Crystal record: Cd3BiClI2 (Pm)

Cd3BiClI2 was modelled from Cd3SbClI2 (Pm; itself a constructed crystal) by replacing Sb by Bi.

Structure relaxed by HSE06 in our DFT code. Also run on that structure: AM05+SOC (VASP). Relaxed separately: r2SCAN (our DFT code) and the machine-learned potential MACE-MPA-0.

Computing times, on virtual CPUs of a shared AMD EPYC server
Method | k-points | One run
HSE06 (our DFT code) | 3×5×3 | 99 s on 2 CPUs
r2SCAN (our DFT code) | 3×5×3 | 62 s on 1 CPU
AM05+SOC (VASP) | 3×5×3 | not given
rSCAN (VASP) | 3×5×3 | not given
HSE12s (our DFT code) | 2×4×2 | 1.7 min on 1 CPU
MACE-MPA-0 | n/a | under 1 s on 1 CPU
One run is the wall time to compute the 7-atom cell from scratch, at fixed geometry with those k-points, plus any analysis of its bands, orbitals and charges, which differs between methods. Semilocal runs correct the energies, forces and stresses of HSE12s (our DFT code) for a coarse k-mesh, and a single run's time leaves them out.

The formation energy's elemental references include the I2 molecule.

The crystal is monoclinic (Pm). Its primitive cell in POSCAR format:
Cd3BiClI2
1.0
7.5105 0 0.2049
0 4.8137 0
0.1794 0 7.893
Cl Cd Bi I
1 3 1 2
Direct
0.1702 0.5 0.0611
0.9956 0 0.9882
0.7505 0 0.5138
0.517 0.5 0.063
0.6677 0 0.1707
0.0953 0 0.6398
0.5815 0.5 0.6779

Property | Method and value
Band gap (eV) | HSE06 gives 0.65, r2SCAN gives 0.45, AM05+SOC gives 0.00
Formation energy (eV/atom) | HSE06 gives −0.598, r2SCAN gives −0.627, MACE-MPA-0 gives −0.562
Volume per atom (Å³) | HSE06 gives 40.74, r2SCAN gives 39.10, MACE-MPA-0 gives 41.80
Bulk modulus (GPa) | MACE-MPA-0 gives 13
Harmonic-mean electron mass (m_e) | r2SCAN gives 0.095
Harmonic-mean hole mass (m_e) | r2SCAN gives 0.13
Shear modulus (GPa) | MACE-MPA-0 gives 4
Debye temperature from elasticity (K) | MACE-MPA-0 gives 92
Highest TO phonon at Γ (cm⁻¹) | HSE06 gives 180, r2SCAN gives 193, MACE-MPA-0 gives 151

At 0 K, HSE06 finds no imaginary vibration at the zone centre, though PBEsol in our DFT code finds a vibration that is very soft or unstable.